Relaxed structures from a DFT study of these cases:
- the reaction O-H* + Ru(tmm)(CO)3 → O-Ru(CO)3(tmm·H)* (Ru(tmm)(CO)3 = tricarbonyl(trimethylenemethane)ruthenium) at a full inhibitor layer of butanethiol (bound by BuSH + OH* → C4H9S* + H2O; 2.7 per nm²), less one molecule per cell, on amorphous TiO2 with 4.1 OH per nm²
- the reaction Ru(tmm)(CO)3 → Ru(tmm)(CO)2* + CO (Ru(tmm)(CO)3 = tricarbonyl(trimethylenemethane)ruthenium) at a full inhibitor layer of butanethiol (bound by BuSH + OH* → C4H9S* + H2O; 2.7 per nm²), less one molecule per cell, on amorphous TiO2 with 4.1 OH per nm²
- tricarbonyl(trimethylenemethane)ruthenium adsorbed on a full inhibitor layer of butanethiol (bound by BuSH + OH* → C4H9S* + H2O; 2.7 per nm²) on amorphous TiO2 with 4.1 OH per nm²
- the reaction [C4H9S]* + Ru(tmm)(CO)3 → [C4H9S]Ru(tmm)(CO)2* + CO (Ru(tmm)(CO)3 = tricarbonyl(trimethylenemethane)ruthenium) at a full inhibitor layer of butanethiol (bound by BuSH + OH* → C4H9S* + H2O; 2.7 per nm²), less one molecule per cell, on amorphous TiO2 with 4.1 OH per nm²
- the reaction O-H* + Ru(tmm)(CO)3 → O-Ru(CO)3(tmm·H)* (Ru(tmm)(CO)3 = tricarbonyl(trimethylenemethane)ruthenium) at a full inhibitor layer of butanethiol (bound by BuSH + OH* → C4H9S* + H2O; 2.7 per nm²) on amorphous TiO2 with 4.1 OH per nm²
- the reaction Ru(tmm)(CO)3 → Ru(tmm)(CO)2* + CO (Ru(tmm)(CO)3 = tricarbonyl(trimethylenemethane)ruthenium) at a full inhibitor layer of butanethiol (bound by BuSH + OH* → C4H9S* + H2O; 2.7 per nm²) on amorphous TiO2 with 4.1 OH per nm²
- the reaction [C4H9S]* + Ru(tmm)(CO)3 → [C4H9S]Ru(tmm)(CO)2* + CO (Ru(tmm)(CO)3 = tricarbonyl(trimethylenemethane)ruthenium) at a full inhibitor layer of butanethiol (bound by BuSH + OH* → C4H9S* + H2O; 2.7 per nm²) on amorphous TiO2 with 4.1 OH per nm²
- tricarbonyl(trimethylenemethane)ruthenium adsorbed on a full inhibitor layer of butanethiol (bound by BuSH + OH* → C4H9S* + H2O; 2.7 per nm²), less one molecule per cell, on amorphous TiO2 with 4.1 OH per nm²

They can include metastable forms and reference structures, such as a clean host or a free molecule. Learned potentials proposed many of the starting structures, and made any amorphous part.

A slab (C23H44O74RuS4Ti36), relaxed in r2SCAN+rVV10 with the first 47 atoms held:
182
Lattice="13 0 0 -6.5 11.2583 0 0 0 32.5" pbc="T T F"
O 7.145 3.862 6
O -3.152 5.491 6.403
O 4.19 3.112 6.476
O 3.922 0.177 6.751
Ti 8.773 4.061 6.781
O -2.293 8.465 6.923
O 9.6 2.466 7.042
Ti 5.65 3.967 7.07
Ti -2.344 6.75 7.476
Ti 3.905 1.723 7.724
O 5.365 5.664 7.66
Ti -2.189 10.043 7.885
O -0.652 6.258 7.987
Ti 9.406 1.253 8.396
O 8.118 4.448 8.43
O 4.618 8.38 8.356
O 4.009 11.092 8.418
O 5.609 2.754 8.466
O 7.615 0.843 8.588
O 2.293 1.978 8.579
O -0.467 9.516 8.633
O -3.709 9.711 8.83
Ti 5.281 6.845 9.042
O 4.681 0.531 9.054
O -3.212 6.684 9.059
O 7.301 7.459 9.077
O 1.489 4.777 9.332
O 6.505 10.214 9.358
Ti 4.756 9.804 9.48
Ti 6.247 1.338 9.596
Ti 8.244 5.801 9.605
Ti 0.101 5.889 9.558
Ti -5.105 9.102 9.731
O 9.809 2.031 9.945
O 3.756 6.204 9.909
Ti 1.299 1.832 10.098
Ti 0.307 9.35 10.187
O 2.165 9.78 10.227
O -0.526 1.768 10.281
O 6.402 5.481 10.282
O 0.693 7.411 10.531
Ti 2.87 4.807 10.566
O -1.097 5.112 10.661
O 4.293 3.589 10.766
O 5.373 8.192 10.752
O -0.17 11.157 10.923
O 1.778 0.325 10.963
O 6.807 2.561 11.078
O 8.876 5.031 11.148
Ti 10.973 1.432 11.208
O -1.377 8.985 11.24
O 1.808 3.087 11.334
O 4.427 10.705 11.291
Ti 5.815 4.221 11.424
O -4.403 8.88 11.48
Ti -2.466 4.956 11.807
Ti 2.68 10.141 11.946
O 10.739 3.081 12.113
O 1.931 5.513 12.098
O 8.884 0.728 12.155
O 4.644 5.572 12.289
Ti 1.542 7.306 12.274
Ti 5.082 7.471 12.347
O 3.139 8.13 12.303
Ti -2.783 8.634 12.312
O 0.948 9.36 12.449
O -2.485 6.799 12.466
Ti 2.149 0.041 12.723
Ti 7.572 1.882 12.696
Ti -0.679 10.509 12.662
O -2.648 10.673 12.744
O 6.824 6.948 12.953
O 11.789 1.198 13.161
Ti 1.818 3.38 13.204
O 6.143 3.848 13.345
O 5.506 8.962 13.402
O 6.416 0.713 13.533
O 2.149 1.62 13.533
O -2.179 4.803 13.722
O -5.624 10.409 13.749
O 8.439 2.943 13.824
Ti -1.533 3.039 13.913
O 0.656 6.944 13.94
O -1.191 9.106 13.909
Ti 5.389 10.776 13.873
O 0.21 3.617 13.968
Ti 7.331 8.344 13.96
Ti 4.684 4.955 14.089
H 0.407 6.016 14.079
O -3.772 8.204 14.06
O 3.491 10.376 14.066
O 3.149 4.021 14.25
Ti -2.91 6.47 14.365
O 4.268 6.717 14.461
Ti 7.483 4.209 14.933
O 8.634 5.583 15.03
Ti -0.362 8.258 15.23
O -1.536 6.808 15.435
O 5.894 5.135 15.535
O 10.771 2.793 15.555
O 6.794 7.951 15.636
O 1.329 9.041 15.584
Ti 2.968 9.707 15.717
H 1.491 1.315 15.823
Ti 5.222 7.083 16.02
S 11.909 0.029 16.142
H 3.708 2.392 16.313
O 7.873 3.239 16.416
O 4.045 8.472 16.401
H -5.472 10.191 16.471
H 2.484 5.696 16.735
H -3.558 9.132 16.716
Ti 9.473 2.456 16.792
C 1.342 1.055 16.875
H 0.897 6.461 16.877
H -3.022 7.492 17.034
C -5.971 11.03 16.953
H 3.249 0.087 17.157
H 1.079 4.737 17.193
H 6.579 0.061 17.266
H 0.765 1.877 17.317
C 1.562 5.71 17.316
S -1.217 9.048 17.275
S 8.996 0.156 17.41
C 3.531 2.206 17.375
C -2.959 8.52 17.393
H -1.277 4.702 17.486
C 2.699 0.944 17.563
H 3.026 3.087 17.78
H 4.501 2.127 17.869
C 7.28 0.416 18.022
H -2.784 5.508 17.973
H -6.194 10.745 17.985
H 7.154 1.499 18.117
S 4.97 6.077 18.115
H 2.391 8.01 18.09
C -1.734 5.36 18.221
H -1.235 6.336 18.152
H 7.451 8.412 18.249
O 9.956 2.975 18.344
H 2.555 0.74 18.632
H 8.201 6.907 18.673
C 1.826 6.051 18.779
C -3.476 8.605 18.819
C 2.573 7.378 18.961
C 8.148 7.963 18.964
H 0.092 3.602 19.138
H 4.549 8.237 19.133
H -3.514 9.651 19.144
C 4.075 7.256 19.2
H 0.66 9.899 19.214
H -1.557 11.073 19.191
H 2.394 5.241 19.252
H 0.871 6.11 19.306
C 0.573 10.98 19.356
H -2.765 8.105 19.49
C -1.559 4.883 19.62
H 2.166 7.922 19.822
C 5.704 0.05 19.94
C -0.544 3.95 19.943
O 11.505 0.062 19.998
H 7.863 0.016 20.057
H 5.634 1.125 20.132
C 11.077 1.114 20.086
H 4.253 6.873 20.209
Ru 10.478 2.931 20.334
H 9.592 5.76 20.259
C 7.596 8.089 20.376
H 6.65 7.556 20.478
C -2.543 5.194 20.585
H 7.424 9.137 20.637
C 8.626 2.672 20.802
H -0.073 3.97 20.919
H -1.027 9.451 21.024
O 7.541 2.596 21.138
H 8.295 7.683 21.113
C -1.071 10.527 21.216
H -2.276 5.317 21.628
H -2.06 10.753 21.62
H -0.333 10.758 21.989
C 10.972 2.872 22.132
O 11.28 2.833 23.234

A slab (C23H44O74RuS4Ti36), relaxed in r2SCAN+rVV10 with the first 47 atoms held:
182
Lattice="13 0 0 -6.5 11.2583 0 0 0 32.5" pbc="T T F"
O 7.145 3.862 6
O -3.152 5.491 6.403
O 4.19 3.112 6.476
O 3.922 0.177 6.751
Ti 8.773 4.061 6.781
O -2.293 8.465 6.923
O 9.6 2.466 7.042
Ti 5.65 3.967 7.07
Ti -2.344 6.75 7.476
Ti 3.905 1.723 7.724
O 5.365 5.664 7.66
Ti -2.189 10.043 7.885
O -0.652 6.258 7.987
Ti 9.406 1.253 8.396
O 8.118 4.448 8.43
O 4.618 8.38 8.356
O 4.009 11.092 8.418
O 5.609 2.754 8.466
O 7.615 0.843 8.588
O 2.293 1.978 8.579
O -0.467 9.516 8.633
O -3.709 9.711 8.83
Ti 5.281 6.845 9.042
O 4.681 0.531 9.054
O -3.212 6.684 9.059
O 7.301 7.459 9.077
O 1.489 4.777 9.332
O 6.505 10.214 9.358
Ti 4.756 9.804 9.48
Ti 6.247 1.338 9.596
Ti 8.244 5.801 9.605
Ti 0.101 5.889 9.558
Ti -5.105 9.102 9.731
O 9.809 2.031 9.945
O 3.756 6.204 9.909
Ti 1.299 1.832 10.098
Ti 0.307 9.35 10.187
O 2.165 9.78 10.227
O -0.526 1.768 10.281
O 6.402 5.481 10.282
O 0.693 7.411 10.531
Ti 2.87 4.807 10.566
O -1.097 5.112 10.661
O 4.293 3.589 10.766
O 5.373 8.192 10.752
O -0.17 11.157 10.923
O 1.778 0.325 10.963
O 6.807 2.562 11.078
O 8.876 5.032 11.149
Ti 10.973 1.432 11.208
O -1.377 8.985 11.241
O 1.809 3.087 11.333
O 4.427 10.705 11.291
Ti 5.815 4.221 11.424
O -4.403 8.879 11.479
Ti -2.465 4.957 11.807
Ti 2.68 10.141 11.947
O 10.738 3.082 12.112
O 1.931 5.513 12.098
O 8.885 0.728 12.155
O 4.644 5.572 12.289
Ti 1.542 7.305 12.274
Ti 5.082 7.471 12.346
O 3.139 8.13 12.304
Ti -2.784 8.635 12.312
O 0.949 9.36 12.449
O -2.484 6.8 12.467
Ti 2.149 0.042 12.723
Ti 7.572 1.882 12.696
Ti -0.68 10.509 12.663
O -2.648 10.673 12.744
O 6.824 6.948 12.953
O 11.788 1.198 13.161
Ti 1.817 3.38 13.204
O 6.142 3.848 13.345
O 5.505 8.961 13.403
O 6.416 0.713 13.533
O 2.146 1.62 13.535
O -2.18 4.803 13.723
O -5.624 10.407 13.747
O 8.439 2.944 13.824
Ti -1.534 3.039 13.912
O 0.656 6.945 13.94
O -1.19 9.108 13.911
Ti 5.389 10.776 13.873
O 0.208 3.618 13.966
Ti 7.33 8.343 13.961
Ti 4.683 4.955 14.09
H 0.407 6.017 14.08
O -3.772 8.205 14.06
O 3.491 10.375 14.067
O 3.148 4.02 14.25
Ti -2.91 6.47 14.366
O 4.266 6.716 14.464
Ti 7.483 4.21 14.933
O 8.633 5.584 15.028
Ti -0.362 8.259 15.231
O -1.537 6.81 15.436
O 5.893 5.135 15.536
O 10.772 2.791 15.556
O 6.793 7.95 15.638
O 1.329 9.042 15.584
Ti 2.969 9.705 15.718
H 1.473 1.354 15.834
Ti 5.221 7.081 16.023
S 11.917 0.026 16.141
H 3.656 2.501 16.364
O 7.875 3.241 16.417
O 4.044 8.47 16.404
H -5.45 10.208 16.445
H -3.559 9.142 16.732
Ti 9.475 2.459 16.794
H 2.477 5.768 16.757
C 1.341 1.069 16.881
H 0.878 6.503 16.922
C -5.957 11.033 16.943
H -3.021 7.5 17.033
H 3.272 0.132 17.094
H 1.093 4.777 17.212
H 6.583 0.064 17.267
C 1.559 5.757 17.344
S -1.215 9.054 17.274
S 9 0.158 17.408
H 0.762 1.874 17.35
C 3.51 2.245 17.416
C -2.955 8.525 17.399
C 2.709 0.956 17.549
H -1.279 4.71 17.476
H 4.494 2.157 17.881
H 2.998 3.089 17.887
C 7.284 0.42 18.021
H -2.781 5.513 17.985
H -6.171 10.73 17.972
H 7.159 1.502 18.115
S 4.97 6.07 18.116
H 2.409 8.045 18.134
C -1.728 5.363 18.221
H -1.23 6.34 18.152
O 9.959 2.979 18.346
H 7.462 8.398 18.265
H 2.582 0.697 18.608
H 8.221 6.895 18.679
C 1.83 6.086 18.809
C -3.465 8.598 18.829
C 2.596 7.401 18.995
C 8.163 7.949 18.975
H 0.106 3.597 19.105
H 4.586 8.233 19.142
C 4.1 7.258 19.213
H -3.505 9.642 19.161
H 0.663 9.904 19.216
H -1.552 11.082 19.191
H 2.389 5.266 19.276
H 0.878 6.154 19.34
C 0.577 10.986 19.356
H -2.748 8.097 19.493
C -1.536 4.879 19.615
C 5.709 0.058 19.94
C -0.52 3.942 19.92
H 2.209 7.941 19.868
O 11.524 0.055 19.98
H 7.868 0.021 20.056
H 5.641 1.134 20.131
C 11.098 1.108 20.07
H 4.286 6.87 20.218
Ru 10.505 2.925 20.33
H 9.626 5.757 20.281
C 7.614 8.065 20.39
H 6.672 7.525 20.492
C -2.507 5.187 20.593
H 7.437 9.11 20.658
C 8.656 2.667 20.812
H -0.037 3.955 20.89
H -1.031 9.461 21.024
H 8.318 7.658 21.122
O 7.573 2.587 21.153
C -1.069 10.537 21.217
H -2.227 5.303 21.634
H -2.055 10.769 21.622
H -0.328 10.765 21.988
C 11.019 2.853 22.122
O 11.338 2.804 23.22

A slab (C16H38O71S4Ti36), relaxed in r2SCAN+rVV10 with the first 47 atoms held:
165
Lattice="13 0 0 -6.5 11.2583 0 0 0 30" pbc="T T F"
O 7.145 3.862 6
O -3.152 5.491 6.403
O 4.19 3.112 6.476
O 3.922 0.177 6.751
Ti 8.773 4.061 6.781
O -2.293 8.465 6.923
O 9.6 2.466 7.042
Ti 5.65 3.967 7.07
Ti -2.344 6.75 7.475
Ti 3.905 1.723 7.724
O 5.365 5.664 7.66
Ti -2.189 10.043 7.885
O -0.652 6.258 7.987
Ti 9.406 1.253 8.396
O 8.118 4.448 8.43
O 4.618 8.38 8.356
O 4.009 11.092 8.418
O 5.609 2.754 8.466
O 7.615 0.843 8.588
O 2.293 1.978 8.579
O -0.467 9.516 8.633
O -3.709 9.711 8.83
Ti 5.281 6.845 9.042
O 4.681 0.531 9.054
O -3.212 6.684 9.059
O 7.301 7.459 9.077
O 1.489 4.777 9.332
O 6.505 10.214 9.357
Ti 4.756 9.804 9.48
Ti 6.247 1.338 9.596
Ti 8.244 5.801 9.605
Ti 0.101 5.889 9.558
Ti -5.105 9.102 9.731
O 9.809 2.031 9.945
O 3.756 6.204 9.909
Ti 1.299 1.832 10.098
Ti 0.307 9.35 10.187
O 2.165 9.78 10.227
O -0.526 1.768 10.281
O 6.402 5.481 10.282
O 0.693 7.411 10.531
Ti 2.87 4.807 10.566
O -1.097 5.112 10.661
O 4.293 3.589 10.766
O 5.373 8.192 10.752
O -0.17 11.157 10.923
O 1.778 0.325 10.963
O 6.788 2.577 11.101
Ti 10.99 1.42 11.203
O 8.912 5.056 11.163
O 1.807 3.08 11.342
O -1.361 8.975 11.301
O 4.39 10.722 11.258
O -4.388 8.724 11.42
Ti 5.794 4.263 11.45
Ti -2.443 4.941 11.845
Ti 2.683 10.116 11.941
O 1.936 5.523 12.091
O 8.816 0.707 12.209
O 10.687 3.048 12.165
O 4.628 5.607 12.306
Ti 1.525 7.306 12.29
O 3.132 8.163 12.325
Ti -2.846 8.57 12.319
Ti 5.079 7.522 12.375
O 0.949 9.354 12.444
O -2.396 6.764 12.53
Ti 2.169 0.084 12.724
Ti 7.49 1.834 12.686
Ti -0.733 10.408 12.65
O -2.692 10.579 12.736
O 6.793 6.933 12.99
O 11.9 1.187 13.08
Ti 1.839 3.382 13.217
O 6.195 3.941 13.363
O 6.277 0.74 13.463
O 5.529 8.979 13.454
O 2.169 1.64 13.592
O -5.545 10.323 13.609
O -2.185 4.743 13.795
Ti -1.49 2.96 13.91
O 0.56 6.919 13.887
O 0.227 3.627 13.961
H 0.302 5.99 14.002
Ti 7.321 8.295 14.028
Ti 5.508 10.819 13.957
O 8.303 2.729 14.098
Ti 4.673 5.038 14.129
O -3.748 8.177 14.052
O -1.107 9.215 14.05
O 3.636 10.5 14.144
O 3.17 4.062 14.249
Ti -2.866 6.442 14.416
O 4.217 6.802 14.478
H 7.202 0.347 14.891
Ti 7.393 4.32 15.006
O 8.584 5.641 14.989
Ti -0.317 8.258 15.342
O 8.018 0.369 15.432
H 4.175 1.976 15.391
O 10.646 2.447 15.416
O -1.569 6.851 15.542
O 1.424 8.899 15.502
H 4.254 0.217 15.551
O 5.864 5.145 15.586
H -4.511 10.921 15.583
O 6.74 7.918 15.678
Ti 2.808 9.984 15.723
Ti 8.927 2.009 15.839
S 12.685 0.209 16.054
C 4.39 1.16 16.086
Ti 5.006 7.348 16.055
H 1.8 2.096 16.313
H 5.443 1.21 16.372
H -0.066 4.454 16.36
O 4.081 8.854 16.397
O 7.939 3.332 16.49
C -5.043 11.244 16.476
H 1.63 6.388 16.656
C 2.007 1.295 17.029
H -3.242 8.572 17.064
H -4.991 10.439 17.214
C 3.509 1.253 17.325
C -0.072 4.32 17.444
S -0.934 9.202 17.376
S 9.303 0.314 17.646
H -0.26 3.263 17.641
H 2.073 4.189 17.676
C 1.508 6.262 17.741
H -0.917 4.894 17.835
H -2.308 7.303 17.848
C -2.503 8.378 17.844
H 1.461 1.546 17.945
H 3.762 2.166 17.874
S 4.302 6.106 17.889
H 8.06 7.167 17.911
H 3.737 0.417 17.995
H 0.636 6.859 18.038
C 1.242 4.794 18.05
H 11.596 0.68 18.262
H 2.771 7.936 18.283
C 2.721 6.859 18.442
H 7.256 8.567 18.612
C 10.698 0.397 18.811
H 4.588 9.543 18.825
C 7.762 7.627 18.855
H 1.224 4.657 19.138
H -3.427 9.834 19.137
C -3.003 8.826 19.21
H 7.027 6.967 19.316
H 10.442 1.201 19.506
H 2.662 6.678 19.519
C 4.385 10.34 19.547
C -4.046 7.859 19.774
H -2.158 8.895 19.9
H -3.558 6.9 19.98
H 6.469 10.57 20.032
H 3.453 10.074 20.057
C 5.522 10.414 20.562
H -4.392 8.241 20.74
H 5.725 8.27 20.791
H 11.883 0.033 21.205
C 5.598 9.156 21.416
H 4.68 9.026 21.993
H 6.431 9.197 22.119

A slab (C23H44O74RuS4Ti36), relaxed in r2SCAN+rVV10 with the first 47 atoms held:
182
Lattice="13 0 0 -6.5 11.2583 0 0 0 32.5" pbc="T T F"
O 7.145 3.862 6
O -3.152 5.491 6.403
O 4.19 3.112 6.476
O 3.922 0.177 6.751
Ti 8.773 4.061 6.781
O -2.293 8.465 6.923
O 9.6 2.466 7.042
Ti 5.65 3.967 7.07
Ti -2.344 6.75 7.476
Ti 3.905 1.723 7.724
O 5.365 5.664 7.66
Ti -2.189 10.043 7.885
O -0.652 6.258 7.987
Ti 9.406 1.253 8.396
O 8.118 4.448 8.43
O 4.618 8.38 8.356
O 4.009 11.092 8.418
O 5.609 2.754 8.466
O 7.615 0.843 8.588
O 2.293 1.978 8.579
O -0.467 9.516 8.633
O -3.709 9.711 8.83
Ti 5.281 6.845 9.042
O 4.681 0.531 9.054
O -3.212 6.684 9.059
O 7.301 7.459 9.077
O 1.489 4.777 9.332
O 6.505 10.214 9.358
Ti 4.756 9.804 9.48
Ti 6.247 1.338 9.596
Ti 8.244 5.801 9.605
Ti 0.101 5.889 9.558
Ti -5.105 9.102 9.731
O 9.809 2.031 9.945
O 3.756 6.204 9.909
Ti 1.299 1.832 10.098
Ti 0.307 9.35 10.187
O 2.165 9.78 10.227
O -0.526 1.768 10.281
O 6.402 5.481 10.282
O 0.693 7.411 10.531
Ti 2.87 4.807 10.566
O -1.097 5.112 10.661
O 4.293 3.589 10.766
O 5.373 8.192 10.752
O -0.17 11.157 10.923
O 1.778 0.325 10.963
O 6.787 2.58 11.106
Ti 10.985 1.423 11.201
O 8.918 5.066 11.166
O 1.813 3.072 11.349
O -1.36 8.969 11.308
O 4.392 10.726 11.251
Ti 5.795 4.258 11.444
O -4.393 8.713 11.42
Ti -2.438 4.943 11.851
Ti 2.684 10.128 11.953
O 1.933 5.524 12.082
O 8.805 0.722 12.189
O 10.664 3.052 12.178
O 4.617 5.601 12.304
Ti 1.516 7.3 12.287
O 3.128 8.15 12.315
Ti -2.847 8.562 12.313
Ti 5.062 7.515 12.366
O 0.947 9.353 12.439
O -2.389 6.761 12.543
Ti 2.174 0.073 12.719
Ti 7.489 1.843 12.703
Ti -0.725 10.398 12.66
O -2.692 10.561 12.747
O 6.782 6.912 12.989
O 11.877 1.191 13.062
Ti 1.833 3.35 13.225
O 6.188 3.935 13.359
O 6.277 0.739 13.47
O 5.523 8.953 13.466
O 2.175 1.615 13.613
O -5.56 10.309 13.572
O -2.163 4.749 13.811
Ti -1.519 2.953 13.922
O 0.209 3.597 13.939
H 0.237 5.932 13.942
O 0.496 6.863 13.851
Ti 5.504 10.815 13.91
O -3.75 8.169 14.046
Ti 7.324 8.282 14.004
O 3.611 10.487 14.006
O 8.281 2.71 14.143
Ti 4.644 5.038 14.124
O -1.084 9.23 14.081
O 3.149 4.055 14.259
Ti -2.869 6.444 14.43
O 4.18 6.783 14.494
H 7.225 0.366 14.853
Ti 7.357 4.312 14.974
O 8.589 5.604 14.977
Ti -0.278 8.21 15.316
O 1.495 8.812 15.33
O 8.033 0.349 15.411
O 10.59 2.451 15.435
H 4.159 0.609 15.531
O 5.842 5.148 15.577
O -1.611 6.883 15.594
Ti 2.819 9.95 15.599
H -4.527 10.929 15.569
O 6.781 7.913 15.674
Ti 8.907 1.977 15.934
S 12.69 0.332 15.957
Ti 5.04 7.37 16.03
H 4.206 2.225 16.247
H 0.549 3.822 16.334
O 4.161 8.915 16.274
C 4.361 1.161 16.454
O 7.782 3.292 16.5
H 1.877 6.092 16.466
C -5.123 11.088 16.467
H 5.414 1.005 16.702
H 1.839 1.89 16.853
H -5.202 10.137 17
C 1.978 0.922 17.342
H -0.621 4.683 17.326
H 8.241 6.223 17.261
C 0.266 4.046 17.364
S -0.52 9.192 17.399
C 1.614 6.153 17.531
S 9.343 0.155 17.567
C 3.471 0.705 17.604
H -2.751 4.789 17.607
H 0.664 6.703 17.602
H -0.017 3.105 17.839
H -2.846 8.712 17.825
H -2.84 10.908 17.818
H 2.325 4.177 18.029
S 4.363 6.37 18.006
H 2.602 8.029 17.961
C 1.397 4.755 18.094
H 11.656 0.12 18.192
H 1.426 0.964 18.287
C 7.94 5.97 18.271
C 2.654 6.983 18.264
H -1.816 7.35 18.258
C -1.91 8.438 18.315
H 3.745 1.256 18.506
C 9.898 4.572 18.612
C 10.717 0.099 18.748
Ru 7.812 3.717 18.652
H 7.092 6.508 18.676
C 5.959 3.509 18.969
H 4.249 9.23 18.991
H 1.16 4.841 19.161
C 8.885 5.412 19.167
H -4.636 8.701 19.192
H 10.639 1.013 19.342
O 4.872 3.341 19.3
H 10.61 4.092 19.272
H 2.482 6.941 19.343
C 8.101 2.133 19.602
C 4.104 10.116 19.617
C -1.851 8.919 19.759
H -1.837 10.015 19.775
H 3.097 10.054 20.041
H -0.898 8.596 20.19
C -4.36 8.986 20.21
H -4.347 10.078 20.262
H 6.136 10.245 20.309
O 8.242 1.29 20.377
C 8.298 4.904 20.384
H -3.042 7.319 20.573
C -3.009 8.412 20.614
C 5.137 10.115 20.738
H 7.456 5.44 20.808
H 5.281 7.96 20.901
H 7.848 8.627 20.869
H 8.938 4.403 21.101
H 4.964 10.975 21.394
C 5.085 8.823 21.543
H -2.807 8.673 21.657
H 4.097 8.684 21.99
H 5.819 8.821 22.35
O 1.882 0.662 25.686
C 2.446 0.417 26.628

A slab (C22H44O73RuS4Ti36), relaxed in r2SCAN+rVV10 with the first 47 atoms held:
180
Lattice="13 0 0 -6.5 11.2583 0 0 0 32.5" pbc="T T F"
O 7.145 3.862 6
O -3.152 5.491 6.403
O 4.19 3.112 6.476
O 3.922 0.177 6.751
Ti 8.773 4.061 6.781
O -2.293 8.465 6.923
O 9.6 2.466 7.042
Ti 5.65 3.967 7.07
Ti -2.344 6.75 7.476
Ti 3.905 1.723 7.724
O 5.365 5.664 7.66
Ti -2.189 10.043 7.885
O -0.652 6.258 7.987
Ti 9.406 1.253 8.396
O 8.118 4.448 8.43
O 4.618 8.38 8.356
O 4.009 11.092 8.418
O 5.609 2.754 8.466
O 7.615 0.843 8.588
O 2.293 1.978 8.579
O -0.467 9.516 8.633
O -3.709 9.711 8.83
Ti 5.281 6.845 9.042
O 4.681 0.531 9.054
O -3.212 6.684 9.059
O 7.301 7.459 9.077
O 1.489 4.777 9.332
O 6.505 10.214 9.358
Ti 4.756 9.804 9.48
Ti 6.247 1.338 9.596
Ti 8.244 5.801 9.605
Ti 0.101 5.889 9.558
Ti -5.105 9.102 9.731
O 9.809 2.031 9.945
O 3.756 6.204 9.909
Ti 1.299 1.832 10.098
Ti 0.307 9.35 10.187
O 2.165 9.78 10.227
O -0.526 1.768 10.281
O 6.402 5.481 10.282
O 0.693 7.411 10.531
Ti 2.87 4.807 10.566
O -1.097 5.112 10.661
O 4.293 3.589 10.766
O 5.373 8.192 10.752
O -0.17 11.157 10.923
O 1.778 0.325 10.963
O 6.787 2.58 11.105
Ti 10.985 1.423 11.201
O 8.919 5.066 11.166
O 1.813 3.072 11.349
O -1.36 8.97 11.308
O 4.392 10.726 11.251
Ti 5.795 4.258 11.444
O -4.392 8.713 11.419
Ti -2.438 4.943 11.851
Ti 2.683 10.129 11.954
O 1.933 5.524 12.082
O 8.803 0.723 12.189
O 10.664 3.053 12.178
O 4.619 5.601 12.305
Ti 1.516 7.3 12.288
O 3.128 8.15 12.316
Ti -2.847 8.562 12.313
Ti 5.061 7.514 12.366
O 0.947 9.353 12.439
O -2.389 6.761 12.543
Ti 2.173 0.073 12.719
Ti 7.488 1.844 12.703
Ti -0.726 10.398 12.659
O -2.693 10.561 12.747
O 6.782 6.913 12.988
O 11.878 1.191 13.062
Ti 1.833 3.35 13.225
O 6.191 3.933 13.358
O 6.276 0.739 13.469
O 5.521 8.952 13.468
O 2.174 1.615 13.612
O -5.562 10.308 13.57
O -2.164 4.749 13.811
Ti -1.518 2.954 13.922
O 0.21 3.599 13.938
H 0.237 5.931 13.941
O 0.496 6.862 13.851
Ti 5.503 10.814 13.91
O -3.751 8.169 14.046
Ti 7.323 8.282 14.005
O 3.609 10.489 14.005
O 8.282 2.708 14.145
Ti 4.646 5.037 14.126
O -1.085 9.229 14.08
O 3.151 4.053 14.258
Ti -2.87 6.444 14.429
O 4.181 6.781 14.496
H 7.224 0.366 14.853
Ti 7.359 4.31 14.976
O 8.587 5.606 14.975
Ti -0.28 8.209 15.315
O 1.494 8.812 15.328
O 8.031 0.349 15.413
O 10.593 2.449 15.434
H 4.162 0.591 15.533
O 5.842 5.14 15.579
O -1.613 6.883 15.594
Ti 2.815 9.952 15.598
H -4.527 10.925 15.569
O 6.779 7.912 15.675
Ti 8.909 1.976 15.932
S 12.69 0.33 15.956
Ti 5.037 7.375 16.032
H 4.199 2.213 16.236
H 0.554 3.811 16.334
O 4.159 8.919 16.275
C 4.36 1.152 16.451
O 7.792 3.293 16.503
H 1.877 6.085 16.463
C -5.123 11.083 16.468
H 5.413 1.003 16.701
H 1.838 1.885 16.856
H -5.204 10.132 17
C 1.978 0.916 17.343
H -0.623 4.678 17.313
H 8.247 6.229 17.259
C 0.263 4.041 17.361
S -0.518 9.193 17.397
C 1.61 6.15 17.527
S 9.34 0.156 17.568
C 3.471 0.7 17.604
H -2.745 4.802 17.625
H 0.66 6.702 17.591
H -0.023 3.103 17.84
H -2.842 8.709 17.835
H -2.84 10.904 17.822
H 2.318 4.177 18.039
S 4.359 6.37 18.005
H 2.595 8.028 17.957
C 1.389 4.755 18.095
H 11.655 0.118 18.187
H 1.427 0.957 18.288
C 7.938 5.98 18.268
C 2.648 6.982 18.261
H -1.807 7.349 18.264
C -1.902 8.436 18.32
H 3.746 1.256 18.503
C 9.897 4.588 18.628
C 10.718 0.1 18.746
Ru 7.814 3.728 18.656
H 7.087 6.518 18.665
C 5.96 3.513 18.963
H 4.24 9.231 18.989
H 1.145 4.847 19.16
C 8.879 5.427 19.173
H -4.624 8.695 19.21
H 10.643 1.014 19.339
O 4.872 3.342 19.29
H 10.606 4.112 19.295
H 2.475 6.94 19.34
C 8.107 2.145 19.607
C 4.106 10.117 19.616
C -1.837 8.919 19.764
H -1.825 10.014 19.779
H 3.102 10.06 20.049
H -0.882 8.598 20.19
C -4.344 8.981 20.227
H -4.332 10.074 20.279
H 6.145 10.232 20.288
O 8.251 1.303 20.383
C 8.284 4.922 20.387
H -3.021 7.316 20.585
C -2.99 8.409 20.625
C 5.149 10.111 20.727
H 7.437 5.457 20.803
H 5.282 7.956 20.895
H 7.868 8.621 20.89
H 8.919 4.424 21.111
H 4.99 10.974 21.382
C 5.095 8.822 21.536
H -2.783 8.672 21.667
H 4.11 8.69 21.991
H 5.834 8.818 22.338
